Relaxed point defects in C5H13O4N3S (P-1)

Each is one defect in a periodic cell, named by the atoms that it adds and removes. Nearby atoms may have rearranged, and its site needn't be the most stable one. Unless it was free, the lattice is the bulk crystal's, which may come from another functional.

B in place of one C atom (BC59H156N36O48S12, charge +1), relaxed in r2SCAN+rVV10:
312
Lattice="-3.9937 -8.4602 -11.2037 8.4083 -12.5138 -0.2576 -3.1693 -10.1987 11.0474" pbc="T T T"
H 1.041 -16.577 -10.095
H -0.98 -12.373 -10.147
H -3.228 -10.244 -9.925
C -0.942 -12.309 -9.057
H 2.946 -18.731 -9.011
C 4.034 -18.603 -8.974
H 0.061 -17.184 -8.988
H -4.188 -10.796 -8.761
H -1.873 -11.878 -8.685
H -0.077 -11.716 -8.747
S -0.785 -13.999 -8.488
H 4.321 -17.729 -8.39
H -1.469 -9.559 -8.35
H 2.683 -15.812 -8.286
S 4.641 -20.1 -8.211
C 0.3 -19.644 -7.52
O -0.136 -17.306 -7.398
C 2.521 -13.415 -7.428
C -1.99 -7.28 -7.404
N 2.852 -15.765 -7.278
C -4.064 -13.286 -7.313
N -1.383 -9.608 -7.326
O -4.349 -10.926 -7.128
C 0.096 -18.435 -6.856
H -1.129 -10.5 -6.893
C 0.474 -20.815 -6.772
C -0.703 -13.775 -6.761
C 2.379 -12.194 -6.776
H 2.849 -16.615 -6.732
C 2.726 -14.57 -6.671
C -1.877 -5.948 -6.675
C 3.888 -20.022 -6.579
H -0.384 -15.841 -6.601
C -3.878 -14.48 -6.599
C -4.172 -12.092 -6.615
C -1.551 -8.514 -6.589
H 3.976 -22.142 -6.528
N -0.821 -12.601 -6.178
N 3.676 -18.859 -6.055
N -0.502 -14.937 -6.092
N 3.863 -21.216 -5.985
N 0.15 -18.484 -5.472
N 0.51 -20.815 -5.399
N 2.491 -12.225 -5.397
N -1.694 -5.991 -5.362
N 2.827 -14.557 -5.304
N -1.391 -8.48 -5.298
N -3.771 -14.51 -5.23
N -4.084 -12.175 -5.24
H 0.002 -17.581 -4.958
H 2.377 -11.315 -4.888
H -1.728 -5.059 -4.881
H 0.769 -23.023 -4.796
C 0.342 -19.651 -4.809
C -0.722 -12.591 -4.805
C 3.48 -18.857 -4.685
H -3.373 -16.732 -4.684
C -0.391 -14.975 -4.712
C 2.699 -13.383 -4.724
H -4.224 -11.305 -4.686
H -0.966 -10.527 -4.68
C 3.743 -21.27 -4.592
H 3.307 -16.806 -4.621
C -3.887 -13.36 -4.609
B -1.522 -7.237 -4.61
N 0.924 -23.894 -4.299
O 6.408 -16.15 -4.272
N -3.234 -17.608 -4.191
O -0.177 -16.111 -4.169
N -0.831 -11.409 -4.188
O 3.852 -22.409 -4.055
N 3.271 -17.679 -4.103
C -0.52 -13.757 -4.056
O 2.198 -9.868 -4.097
C 3.556 -20.044 -3.949
H 0.996 -23.874 -3.281
H -3.142 -17.595 -3.176
H -0.736 -11.392 -3.17
H 1.353 -26.193 -3.093
S 0.354 -19.464 -3.077
H 3.304 -17.647 -3.077
H -2.86 -19.921 -2.992
H 6.139 -13.771 -3.04
H -0.433 -13.711 -2.979
S 2.772 -13.175 -2.995
H -0.411 -21.735 -2.912
H 1.383 -21.62 -2.854
H 3.502 -20.018 -2.869
S -3.798 -13.203 -2.877
H 1.888 -7.488 -2.9
H 2.062 -15.459 -2.784
H -2.696 -15.323 -2.806
H 3.856 -15.302 -2.816
S -1.516 -7.013 -2.826
H 6.17 -16.331 -2.669
H -4.486 -15.499 -2.715
H -0.336 -9.095 -2.655
H -0.386 -16.266 -2.585
H 3.681 -22.573 -2.453
C 0.444 -21.169 -2.533
H 1.972 -10.029 -2.504
H -2.107 -9.338 -2.519
C -3.619 -14.917 -2.392
C 2.922 -14.874 -2.449
C -1.265 -8.702 -2.239
O 1.255 -28.838 -1.73
O 6.012 -16.386 -1.682
O -2.987 -22.557 -1.626
O -0.536 -16.342 -1.595
O 3.533 -22.647 -1.471
H -1.361 -16.875 -1.461
H 5.186 -16.916 -1.534
O 1.815 -10.112 -1.518
O 1.293 -24.033 -1.394
H 2.691 -23.171 -1.369
H 0.415 -21.123 -1.442
H 2.946 -14.827 -1.358
H 0.984 -10.645 -1.399
O -2.775 -17.776 -1.288
O 3.76 -17.784 -1.308
H -3.553 -14.903 -1.302
O 6.185 -11.581 -1.33
O -0.414 -11.541 -1.283
H -1.184 -8.652 -1.152
O 1.945 -5.319 -1.199
H 1.424 -24.97 -1.113
H 6.296 -12.523 -1.052
H 1.35 -27.371 -0.987
H -2.662 -18.714 -0.996
H 3.899 -18.715 -1.002
H -0.276 -12.469 -0.974
H 0.461 -23.734 -0.942
H -2.871 -21.107 -0.852
H -3.613 -17.474 -0.867
H 6.125 -14.935 -0.916
H 5.339 -11.281 -0.903
H 2.076 -6.25 -0.891
H 3.71 -21.135 -0.786
H 2.94 -17.471 -0.841
H -0.407 -14.868 -0.823
H -1.233 -11.227 -0.824
H -1.71 -23.163 -0.716
H 0.757 -16.898 -0.682
H 3.121 -10.725 -0.677
H 1.932 -8.642 -0.74
H 1.123 -5.001 -0.748
H -5.853 -16.88 -0.642
H -1.084 -4.421 -0.519
O 1.489 -26.547 -0.442
O 6.259 -14.105 -0.38
H -3.479 -10.681 -0.442
O -2.728 -20.283 -0.308
O 3.887 -20.279 -0.312
O -0.265 -14.042 -0.287
O 2.087 -7.82 -0.201
O -0.952 -23.367 -0.104
O 1.507 -17.094 -0.059
O 3.899 -10.932 -0.09
O -5.094 -17.075 -0.019
H 2.337 -26.682 0.052
O -2.648 -10.845 0.078
O -0.318 -4.595 0.09
H 7.014 -14.289 0.233
H -1.948 -20.479 0.281
H 4.681 -20.461 0.262
H 0.502 -14.234 0.318
H 0.084 -26.154 0.43
H -0.788 -22.53 0.408
H -4.857 -16.207 0.409
H 4.05 -10.107 0.446
H 2.867 -8.028 0.376
H -4.12 -19.909 0.492
H 2.437 -19.903 0.485
H 1.654 -16.26 0.467
H 4.836 -13.724 0.464
H -1.664 -13.649 0.539
H -0.906 -24.938 0.588
H 1.464 -18.671 0.607
H -5.054 -18.642 0.586
H 3.89 -12.475 0.624
H -2.494 -10.011 0.599
H 0.656 -7.415 0.644
H -0.205 -3.777 0.634
H -2.606 -12.387 0.719
H -0.307 -6.173 0.773
O -0.743 -25.866 0.892
H 2.396 -22.464 0.891
O -4.95 -19.564 0.932
O 1.585 -19.607 0.899
H 0.192 -20.504 1.017
H -1.598 -16.257 0.998
H 4.837 -16.345 0.966
H -3.824 -14.176 1.015
O 4.04 -13.397 0.955
O -2.487 -13.332 1
H 1.281 -28.779 1.065
O -0.64 -21.037 1.144
O -4.667 -14.721 1.11
H 2.629 -14.275 1.096
H 0.643 -10.011 1.081
O -0.168 -7.097 1.094
O 1.793 -14.798 1.22
O 4.211 -8.66 1.229
H -1.572 -7.995 1.223
O -2.397 -8.534 1.35
O -0.082 -2.266 1.452
C 2.454 -22.44 1.981
H -0.793 -21.111 2.132
C 4.881 -16.297 2.057
C -1.622 -16.213 2.09
H -4.844 -14.798 2.076
H 1.632 -14.872 2.208
C 0.687 -9.974 2.172
H 3.314 -21.847 2.301
H -2.556 -8.611 2.337
H 1.526 -22.037 2.388
H 3.953 -15.873 2.443
H -2.524 -15.692 2.411
H 5.743 -15.706 2.375
S 2.646 -24.144 2.49
H -0.742 -23.664 2.542
H -0.731 -15.705 2.467
H 1.535 -9.367 2.496
S 5.049 -17.994 2.6
S -1.646 -17.923 2.633
H 1.639 -17.422 2.582
H 4.22 -11.221 2.605
H -0.25 -9.577 2.563
H -4.628 -17.432 2.684
S 0.893 -11.675 2.694
H -2.521 -11.157 2.71
H 1.934 -19.75 2.765
H 4.465 -13.558 2.798
H -0.15 -4.835 2.811
H -2.166 -13.479 2.88
H 0.121 -7.191 2.938
O -1.026 -21.266 3.719
C 1.716 -17.385 3.661
O -5.164 -15.087 3.716
N 2.025 -19.735 3.782
O 1.403 -15.03 3.784
N 4.62 -13.533 3.809
C -2.443 -11.126 3.789
N -2.138 -13.476 3.901
O -2.798 -8.777 3.918
N 0.203 -7.187 3.959
C 2.725 -23.963 4.22
H 3.067 -26.009 4.342
H 2.19 -20.608 4.273
C 5.11 -17.791 4.331
C 1.599 -16.171 4.326
H 4.683 -14.414 4.31
C 1.92 -18.554 4.404
C -1.522 -17.731 4.369
H -1.927 -14.342 4.387
C 0.944 -11.492 4.427
H 0.351 -8.067 4.442
H 5.428 -19.858 4.48
H -1.17 -19.799 4.51
C -2.241 -12.294 4.529
C -2.584 -9.914 4.457
H 1.247 -13.565 4.573
N 2.588 -22.808 4.826
N 2.941 -25.134 4.871
N 4.974 -16.62 4.914
N 5.314 -18.953 4.997
N -1.295 -18.894 5.022
N -1.652 -16.563 4.954
N 0.806 -10.325 5.017
N 1.145 -12.659 5.088
N 1.696 -16.216 5.706
N 2.02 -18.552 5.774
N -2.487 -9.964 5.837
N -2.152 -12.298 5.899
C 2.689 -22.818 6.197
H 1.595 -15.309 6.22
C 3.033 -25.202 6.255
H 2.419 -20.767 6.343
C -1.55 -16.555 6.327
C 5.056 -16.612 6.285
C 5.415 -18.991 6.377
C -1.2 -18.937 6.406
C 1.895 -17.384 6.365
C 0.882 -10.326 6.388
H -2.599 -9.062 6.358
H -1.812 -14.498 6.462
C 1.223 -12.708 6.47
C -2.284 -11.132 6.493
N 2.575 -21.645 6.829
C 2.893 -23.995 6.928
O 5.636 -20.125 6.923
N -1.659 -15.376 6.949
C 5.27 -17.775 7.033
O 1.429 -13.845 7.013
C -1.353 -17.725 7.069
C 1.076 -11.495 7.131
H 2.668 -21.634 7.846
H -1.574 -15.365 7.967
S 1.958 -17.197 8.097
H 3.073 -19.31 8.231
S -2.22 -10.948 8.225
H 1.285 -19.497 8.294
H -2.936 -13.235 8.405
H -1.143 -13.079 8.371
H 5.406 -20.289 8.482
C 2.14 -18.901 8.62
H 1.176 -14.014 8.592
C -2.075 -12.655 8.746
H 4.41 -20.903 9.594
H 2.181 -18.867 9.712
H 0.175 -14.629 9.694
H -2.05 -12.626 9.838

B in place of one C atom (BC59H156N36O48S12, atomic moments summing to 0.6 μB), relaxed in r2SCAN+rVV10:
312
Lattice="-3.9937 -8.4602 -11.2037 8.4083 -12.5138 -0.2576 -3.1693 -10.1987 11.0474" pbc="T T T"
H 3.459 -18.511 -10.188
H -0.969 -12.37 -10.159
H 1.034 -16.542 -10.11
H -3.2 -10.271 -9.981
C 3.393 -18.48 -9.098
C -0.937 -12.308 -9.069
H 0.049 -17.156 -8.999
H 2.405 -18.126 -8.8
H -4.18 -10.861 -8.848
H 4.18 -17.841 -8.691
H -1.871 -11.881 -8.702
H -0.079 -11.713 -8.749
S 3.621 -20.172 -8.563
S -0.776 -13.999 -8.505
H 2.749 -15.794 -8.35
H -1.435 -9.56 -8.323
C 0.193 -19.652 -7.529
C 2.524 -13.425 -7.463
O -0.184 -17.305 -7.415
C -4.063 -13.364 -7.388
N 2.847 -15.772 -7.334
O -4.401 -11.011 -7.259
N -1.339 -9.618 -7.307
C -1.624 -7.273 -7.323
C 0.038 -18.438 -6.869
H -1.191 -10.529 -6.873
C 0.392 -20.817 -6.783
C 3.566 -20.001 -6.825
H 2.985 -16.644 -6.833
C -0.699 -13.78 -6.776
C 2.391 -12.208 -6.804
H 3.846 -22.077 -6.694
C 2.733 -14.589 -6.716
C -4.19 -12.151 -6.721
H -0.375 -15.847 -6.615
C -3.86 -14.534 -6.649
C -1.435 -8.501 -6.57
C -1.779 -6.011 -6.643
N 3.734 -21.175 -6.173
N 3.418 -18.838 -6.236
N -0.827 -12.607 -6.198
N -0.489 -14.94 -6.106
N 0.128 -18.479 -5.488
N 0.471 -20.811 -5.412
N 2.5 -12.248 -5.425
N 2.836 -14.58 -5.347
N -3.757 -14.533 -5.28
N -4.082 -12.199 -5.341
N -1.705 -6.043 -5.302
N -1.349 -8.529 -5.249
H 0.013 -17.573 -4.974
C 3.474 -18.844 -4.862
H 2.391 -11.34 -4.91
H 0.826 -23.022 -4.834
C 3.804 -21.229 -4.789
C 0.332 -19.643 -4.824
C 2.709 -13.41 -4.761
C -0.726 -12.587 -4.825
H -4.193 -11.297 -4.82
H -1.818 -5.127 -4.827
H -3.362 -16.765 -4.714
H 3.23 -16.789 -4.737
C -0.381 -14.972 -4.726
C -3.878 -13.367 -4.686
H -1.005 -10.514 -4.688
B -1.489 -7.285 -4.575
N 0.97 -23.897 -4.34
O 3.997 -22.369 -4.253
O 6.43 -16.145 -4.25
N 3.345 -17.666 -4.239
N -3.215 -17.638 -4.22
O -0.164 -16.106 -4.177
N -0.838 -11.406 -4.21
C 3.662 -20.016 -4.124
C -0.515 -13.752 -4.075
O 2.23 -9.894 -4.104
H 1.065 -23.878 -3.323
H 3.443 -17.65 -3.222
H -3.119 -17.62 -3.204
H -0.75 -11.398 -3.194
H 1.385 -26.203 -3.14
S 0.389 -19.449 -3.093
H 6.161 -13.756 -3.064
H 3.733 -19.983 -3.046
H -2.815 -19.949 -3.022
H -0.43 -13.705 -2.997
S -3.795 -13.182 -2.955
S 2.788 -13.213 -3.031
H -0.3 -21.743 -2.887
H 1.49 -21.569 -2.939
H 3.889 -15.333 -2.874
H 1.938 -7.514 -2.902
H -4.487 -15.476 -2.765
H 2.098 -15.505 -2.821
H -2.697 -15.304 -2.831
S -1.439 -7.062 -2.775
H 3.803 -22.531 -2.67
H 6.204 -16.313 -2.666
C 0.557 -21.151 -2.56
H -0.382 -16.265 -2.598
H -0.302 -9.167 -2.648
C 2.956 -14.913 -2.494
H 1.999 -10.07 -2.516
H -2.072 -9.371 -2.502
C -3.625 -14.889 -2.438
C -1.215 -8.759 -2.213
O 1.242 -28.823 -1.772
O -2.94 -22.588 -1.651
O 3.651 -22.616 -1.682
O 6.047 -16.379 -1.678
H 2.816 -23.143 -1.563
O -0.535 -16.35 -1.609
O 1.402 -24.021 -1.45
H 0.593 -21.108 -1.468
H -1.364 -16.882 -1.483
H 5.226 -16.923 -1.543
O 1.846 -10.159 -1.53
O 3.818 -17.806 -1.369
H 2.993 -14.87 -1.403
O 6.187 -11.595 -1.373
H 1.013 -10.691 -1.409
O -2.773 -17.773 -1.334
H -3.58 -14.858 -1.347
O -0.391 -11.576 -1.277
H 1.526 -24.956 -1.152
O 1.988 -5.342 -1.208
H 3.945 -18.742 -1.073
H 6.314 -12.528 -1.069
H -1.122 -8.734 -1.127
H 1.368 -27.354 -1.011
H 0.573 -23.712 -1.001
H -2.653 -18.709 -1.038
H -0.271 -12.508 -0.97
H -2.825 -21.115 -0.891
H 3.765 -21.142 -0.922
H -3.615 -17.469 -0.909
H 2.987 -17.499 -0.926
H 6.153 -14.922 -0.914
H 5.36 -11.285 -0.922
H 2.105 -6.278 -0.912
H -1.629 -23.15 -0.767
H -0.426 -14.892 -0.827
H -1.215 -11.259 -0.83
H 1.945 -8.681 -0.765
H 1.155 -5.031 -0.767
H -5.846 -16.896 -0.679
H 0.776 -16.922 -0.726
H 3.155 -10.727 -0.669
H -3.437 -10.689 -0.56
H -1.047 -4.459 -0.551
O 1.521 -26.528 -0.476
O -2.685 -20.283 -0.361
O 3.902 -20.314 -0.386
O 6.289 -14.093 -0.377
O -0.292 -14.07 -0.282
O -0.858 -23.34 -0.167
O 2.089 -7.853 -0.231
O -5.064 -17.096 -0.095
O 1.539 -17.118 -0.12
O 3.934 -10.921 -0.08
O -2.662 -10.887 0.031
H 2.309 -26.723 0.096
O -0.279 -4.646 0.054
H -1.917 -20.474 0.242
H 4.685 -20.505 0.197
H 7.058 -14.285 0.222
H 0.488 -14.259 0.306
H 0.091 -26.149 0.369
H -0.72 -22.509 0.364
H -4.124 -19.906 0.443
H 2.468 -19.937 0.423
H -4.9 -16.264 0.426
H 1.684 -16.288 0.41
H 2.868 -8.047 0.354
H -0.868 -24.909 0.516
H -1.714 -13.689 0.548
H 4.866 -13.725 0.46
H 4.081 -10.093 0.451
H -5.078 -18.658 0.571
H 1.513 -18.691 0.555
H 3.916 -12.479 0.611
H -2.513 -10.054 0.555
H 0.654 -7.463 0.605
H -0.151 -3.818 0.589
H -2.666 -12.441 0.7
H -0.3 -6.218 0.738
O -0.739 -25.843 0.817
H 2.446 -22.543 0.851
O -4.956 -19.589 0.883
O 1.632 -19.625 0.859
H 4.851 -16.331 0.928
O 4.044 -13.411 0.919
H 0.223 -20.505 1
H -1.683 -16.272 1.005
O -2.542 -13.377 1
O -0.609 -21.034 1.127
H -3.926 -14.261 1.089
H 2.64 -14.288 1.05
H 0.638 -10.058 1.051
O -0.169 -7.144 1.059
O -4.757 -14.803 1.193
O 1.808 -14.819 1.174
O 4.204 -8.625 1.217
H -1.576 -8.035 1.186
O -2.402 -8.573 1.316
O -0.038 -2.334 1.366
C 2.485 -22.505 1.942
C 4.888 -16.288 2.019
H -0.766 -21.111 2.115
C -1.666 -16.23 2.097
C 0.68 -10.018 2.142
H -4.914 -14.919 2.171
H 1.647 -14.894 2.161
H 1.554 -22.088 2.328
H 3.344 -21.916 2.27
H 5.75 -15.702 2.346
H -2.561 -8.643 2.302
H 3.958 -15.863 2.401
H -0.785 -15.683 2.44
S 2.654 -24.208 2.472
H -0.733 -23.665 2.507
H 1.66 -17.444 2.543
H -2.58 -15.758 2.456
H -0.252 -9.604 2.529
H 1.538 -9.425 2.467
S 5.046 -17.99 2.554
S -1.596 -17.938 2.635
H -4.815 -17.486 2.641
H 4.11 -11.23 2.595
H 1.972 -19.771 2.722
S 0.855 -11.72 2.67
H -2.534 -11.188 2.69
H -0.157 -4.938 2.738
H 4.411 -13.558 2.783
H -2.205 -13.513 2.871
H 0.152 -7.27 2.912
C 1.742 -17.408 3.621
O -0.996 -21.273 3.697
N 2.062 -19.755 3.74
O 1.407 -15.055 3.743
O -5.156 -15.126 3.771
N 4.509 -13.538 3.8
C -2.45 -11.151 3.768
N -2.132 -13.499 3.89
O -2.803 -8.802 3.89
N 0.236 -7.254 3.931
C 2.73 -24.013 4.202
H 2.217 -20.63 4.23
C 5.119 -17.793 4.284
C 1.616 -16.193 4.284
H 4.647 -14.413 4.294
H 3.053 -26.072 4.354
H 5.435 -19.863 4.432
C 1.95 -18.576 4.363
C -1.482 -17.747 4.368
H -1.959 -14.369 4.382
C 0.928 -11.531 4.401
C -2.585 -9.937 4.431
H 0.393 -8.127 4.423
H -1.157 -19.818 4.504
H 1.244 -13.6 4.545
C -2.242 -12.317 4.511
N 2.601 -22.845 4.789
N 2.941 -25.177 4.867
N 5.325 -18.957 4.947
N 4.989 -16.624 4.872
N -1.264 -18.913 5.021
N -1.604 -16.58 4.956
N 0.797 -10.363 4.991
N 1.136 -12.695 5.062
N 2.05 -18.571 5.733
N 1.722 -16.237 5.664
N -2.479 -9.98 5.812
N -2.142 -12.313 5.881
C 2.701 -22.833 6.159
C 5.084 -16.617 6.242
H 1.617 -15.332 6.181
C 3.045 -25.216 6.253
H 2.429 -20.777 6.289
C 5.432 -18.998 6.327
C 1.925 -17.403 6.324
C -1.503 -16.577 6.327
H -2.587 -9.074 6.326
C -1.163 -18.959 6.402
C 1.238 -12.741 6.443
C 0.893 -10.359 6.361
H -1.784 -14.525 6.462
C -2.271 -11.145 6.471
N 2.587 -21.651 6.779
C 2.908 -23.996 6.906
O 5.651 -20.132 6.871
N -1.604 -15.396 6.949
C 5.294 -17.782 6.986
O 1.455 -13.877 6.984
C -1.302 -17.746 7.067
C 1.097 -11.526 7.104
H 2.674 -21.635 7.796
H -1.533 -15.385 7.968
S 1.996 -17.212 8.054
H 1.287 -19.502 8.236
H 3.08 -19.34 8.22
S -2.196 -10.954 8.202
H -1.101 -13.077 8.345
H 5.401 -20.286 8.444
H -2.892 -13.246 8.401
C 2.143 -18.917 8.583
H 1.213 -14.048 8.566
C -2.032 -12.658 8.729
H 4.406 -20.901 9.552
H 2.156 -18.881 9.676
H 0.223 -14.66 9.68
H -1.993 -12.622 9.821

Al in place of one C atom (AlC29H78N18O24S6, charge +1), relaxed in r2SCAN+rVV10:
156
Lattice="-8.9795 -6.1824 0.0246 -0.7816 -3.9791 11.0995 -10.796 6.2942 0.2055" pbc="T T T"
O -6.869 -4.648 0.095
O -10.934 1.647 0.224
O -4.461 1.716 0.281
H -7.927 -1.694 0.384
H -6.684 -3.76 0.506
H -14.551 -1.701 0.617
H -10.151 -1.198 0.722
H -12.132 4.52 0.739
H -13.365 -3.629 0.832
H -16.719 -1.167 0.767
H -3.533 -1.117 0.816
H -10.802 2.464 0.771
H -17.65 0.105 0.929
H -11.022 0.09 0.886
H -4.486 0.132 0.959
H -5.747 -1.667 1.084
H -7.732 2.275 1.117
H -10.141 -3.772 1.169
O -6.554 -2.249 1.165
O -10.967 -0.857 1.175
O -17.52 -0.824 1.248
O -4.349 -0.794 1.28
H -12.421 -1.642 1.447
H -9.96 4.491 1.456
O -13.276 -2.118 1.619
H -14.902 2.428 1.615
O -10.785 3.951 1.562
H -6.636 -2.422 2.135
C -7.746 2.358 2.207
C -10.099 -3.718 2.259
H -8.701 2.774 2.528
H -6.91 2.973 2.548
H -11.013 3.87 2.529
H -11.047 -3.34 2.645
H -9.261 -3.097 2.578
H -13.433 -2.154 2.605
C -14.74 2.557 2.688
S -9.867 -5.411 2.795
S -7.579 0.683 2.812
H -6.782 -5.167 2.882
H -4.535 -2.918 2.882
H -11.196 1.249 2.86
H -13.675 2.675 2.917
H -13.4 -4.671 2.978
H -17.145 -1.1 3.019
H -10.646 -1.042 3.01
H -4.009 -0.834 3.114
S -15.254 1.021 3.454
O -6.54 -2.733 3.743
C -6.233 -5.113 3.832
C -11.082 1.286 3.936
N -17.095 -1.213 4.035
N -10.563 -1.029 4.03
C -13.267 -4.633 4.052
N -3.887 -0.795 4.131
O -11.509 3.624 4.085
O -13.713 -2.295 4.223
H -17.092 -2.159 4.425
C -9.83 -5.244 4.516
C -6.533 -3.751 4.492
H -10.348 -1.89 4.521
C -7.498 0.926 4.536
C -11.214 2.497 4.609
H -9.753 -7.357 4.662
C -13.428 -3.431 4.737
H -3.75 -1.647 4.662
H -6.976 -1.079 4.688
C -10.743 0.133 4.664
C -4.024 0.381 4.755
C -17.222 -0.148 4.854
N -9.894 -4.067 5.109
H -14.027 -0.925 5.06
C -14.488 1.146 5.079
N -7.701 2.086 5.115
N -9.721 -6.436 5.17
N -7.194 -0.215 5.208
N -3.718 -3.984 5.435
N -14.116 -0.022 5.615
N -6.783 -3.701 5.78
N -10.581 0.138 6.028
N -11.019 2.454 5.98
N -12.866 -5.814 6.146
N -13.266 -3.493 6.11
H -6.876 -2.731 6.148
N -17.388 -0.226 6.12
C -9.496 -6.488 6.527
C -16.532 -4.054 6.511
C -9.701 -4.056 6.458
H -11.118 3.349 6.496
H -13.376 -2.6 6.644
H -10.127 -2.052 6.642
H -16.979 -2.004 6.648
C -7.071 -0.233 6.594
C -10.724 1.298 6.63
C -13.01 -4.658 6.754
C -3.407 -3.965 6.78
Al -7.043 -5.104 6.939
H -3.759 -1.947 6.904
C -13.793 -0.059 6.978
O -9.456 -7.603 7.094
N -16.68 -2.874 7.118
N -9.867 -2.919 7.111
O -6.792 -1.346 7.143
C -9.248 -5.227 7.168
C -7.257 0.983 7.236
N -3.441 -2.783 7.386
O -13.454 -1.176 7.473
C -13.893 1.149 7.666
H -16.569 -2.862 8.131
H -9.772 -2.92 8.139
H -9.333 -5.22 8.254
H -16.131 -5.14 8.336
S -10.571 1.504 8.35
H -3.328 -2.769 8.405
S -12.884 -4.483 8.484
H -9.378 -0.564 8.49
H -11.849 -6.648 8.625
H -11.164 -0.809 8.602
H -9.616 -7.822 8.745
H -13.646 -6.752 8.671
H -7.044 -1.525 8.737
H -13.695 1.162 8.729
H -16.051 -0.607 8.779
C -10.317 -0.183 8.893
C -12.767 -6.195 9.004
S -6.287 -4.732 8.962
H -13.731 -1.466 9.073
H -6.916 -7.089 9.204
C -5.993 -6.507 9.273
O -9.73 -7.877 9.727
O -7.241 -1.604 9.716
H -8.054 -2.162 9.816
H -10.565 -8.387 9.917
O -9.515 -3.033 9.92
O -13.911 -1.611 10.04
H -10.251 -0.126 9.982
H -12.733 -6.159 10.096
O -16.143 -3.051 10.1
H -14.739 -2.162 10.095
H -9.411 -3.969 10.228
O -2.969 -3.014 10.211
H -5.601 -6.6 10.287
H -9.657 -6.36 10.433
H -16.036 -3.992 10.39
H -10.323 -2.706 10.393
H -2.902 -3.968 10.462
H -16.983 -2.745 10.518
H -7.191 -0.177 10.509
H -8.426 -8.464 10.594
H -3.805 -2.679 10.634
H -5.969 -2.123 10.716
H -12.54 -2.153 10.793
H -13.875 -0.115 10.775
O -9.534 -5.521 10.951
O -16.084 -5.53 11.083
O -13.722 0.724 11.289

Al in place of one C atom (AlC29H78N18O24S6, atomic moments summing to 0.6 μB), relaxed in r2SCAN+rVV10:
156
Lattice="-8.9795 -6.1824 0.0246 -0.7816 -3.9791 11.0995 -10.796 6.2942 0.2055" pbc="T T T"
O -6.883 -4.637 0.122
O -11.001 1.64 0.228
O -4.458 1.629 0.218
H -7.91 -1.719 0.514
H -6.708 -3.79 0.616
H -14.508 -1.698 0.654
H -3.536 -1.195 0.748
H -12.147 4.491 0.673
H -13.315 -3.715 0.763
H -16.744 -1.15 0.786
H -10.124 -1.162 0.798
H -10.882 2.464 0.772
H -4.487 0.048 0.899
H -17.694 0.107 0.915
H -11.063 0.09 0.932
H -10.099 -3.769 1.244
H -5.76 -1.76 1.227
O -4.336 -0.87 1.236
O -17.596 -0.841 1.188
O -10.957 -0.845 1.24
H -7.752 2.391 1.173
O -6.581 -2.31 1.34
H -12.365 -1.711 1.4
H -14.349 2.521 1.411
H -9.994 4.477 1.413
O -13.192 -2.247 1.534
O -10.824 3.945 1.555
C -10.088 -3.723 2.335
H -6.705 -2.428 2.329
C -7.74 2.47 2.263
H -13.352 -2.323 2.521
C -14.332 2.56 2.503
H -10.99 3.878 2.537
H -15.876 -3.097 2.609
H -8.683 2.896 2.607
H -11.038 -3.327 2.695
H -4.45 -3.263 2.661
H -9.247 -3.116 2.679
H -13.449 3.103 2.848
S -9.897 -5.421 2.87
H -6.665 -4.929 2.902
S -7.561 0.79 2.858
H -10.997 1.322 2.916
H -4.329 1.298 2.878
H -17.171 -0.858 3.031
S -14.266 0.849 3.029
H -10.629 -0.998 3.08
H -4.011 -1.029 3.062
O -6.867 -2.575 3.896
C -6.673 -4.933 3.989
C -13.212 -4.844 3.98
N -17.114 -0.973 4.043
C -10.915 1.354 3.995
O -13.591 -2.498 4.099
N -10.541 -0.987 4.099
N -3.888 -1.007 4.078
O -11.302 3.699 4.137
H -17.023 -1.913 4.423
C -9.858 -5.241 4.591
C -13.362 -3.629 4.641
C -6.807 -3.623 4.629
H -10.381 -1.857 4.592
H -3.776 -1.884 4.577
C -7.504 1.051 4.582
H -9.672 -7.345 4.735
C -10.681 0.186 4.73
C -4.014 0.172 4.697
C -11.068 2.56 4.667
H -7.096 -0.987 4.777
C -14.178 1.028 4.762
H -13.823 -1.038 4.892
C -17.322 0.069 4.887
N -7.683 2.227 5.134
N -9.717 -6.423 5.249
N -9.954 -4.064 5.181
N -7.248 -0.088 5.277
N -13.951 -0.139 5.411
N -14.314 2.191 5.358
N -13.252 -3.672 6.022
N -6.864 -3.55 5.953
N -10.961 2.5 6.046
N -12.884 -5.999 6.092
N -10.581 0.176 6.1
N -17.38 -0.109 6.18
H -6.891 -2.585 6.329
C -3.431 -4.109 6.524
C -9.764 -4.043 6.531
C -16.565 -3.891 6.534
H -13.391 -2.766 6.535
C -9.503 -6.464 6.608
H -11.071 3.393 6.565
C -13.023 -4.834 6.683
H -3.722 -2.06 6.666
H -10.2 -2.036 6.703
H -16.975 -1.808 6.652
C -7.146 -0.075 6.665
C -10.727 1.336 6.7
C -13.844 -0.193 6.792
Al -7.038 -5.015 7.029
N -16.731 -2.709 7.126
O -9.431 -7.579 7.177
C -9.313 -5.201 7.248
N -9.953 -2.903 7.177
N -3.529 -2.931 7.15
O -6.892 -1.177 7.249
O -13.576 -1.322 7.324
C -7.324 1.153 7.281
C -14.021 1.012 7.463
H -16.624 -2.702 8.139
H -9.846 -2.898 8.202
H -3.461 -2.926 8.169
H -9.38 -5.19 8.333
H -16.226 -4.957 8.382
S -12.916 -4.642 8.413
S -10.644 1.53 8.428
H -9.465 -0.545 8.541
H -13.948 1.042 8.542
H -11.917 -6.823 8.585
H -4.733 -0.72 8.566
H -11.25 -0.781 8.66
H -9.624 -7.771 8.818
H -7.144 -1.419 8.802
C -12.835 -6.355 8.94
H -13.763 -1.517 8.918
H -16.031 -0.526 8.89
C -10.399 -0.163 8.955
S -6.378 -4.714 9.096
H -6.918 -7.098 9.213
C -6.025 -6.486 9.357
O -9.784 -7.843 9.794
O -7.304 -1.566 9.782
H -10.615 -8.385 9.919
H -8.117 -2.123 9.882
O -13.893 -1.63 9.905
H -12.826 -6.315 10.032
O -3.001 -3.069 10.045
O -9.549 -3.032 9.999
H -14.731 -2.156 10.023
H -10.324 -0.117 10.044
O -16.144 -3.024 10.139
H -9.407 -3.957 10.323
H -2.897 -4.016 10.311
H -5.688 -6.607 10.387
H -9.654 -6.343 10.54
H -16.028 -3.956 10.45
H -3.832 -2.758 10.493
H -10.37 -2.72 10.464
H -8.448 -8.424 10.642
H -16.973 -2.709 10.573
H -7.2 -0.138 10.579
H -12.574 -2.16 10.747
H -5.992 -2.182 10.693
H -13.841 -0.135 10.656
O -16.055 -5.495 11.147
O -9.503 -5.514 11.065
O -13.709 0.697 11.185
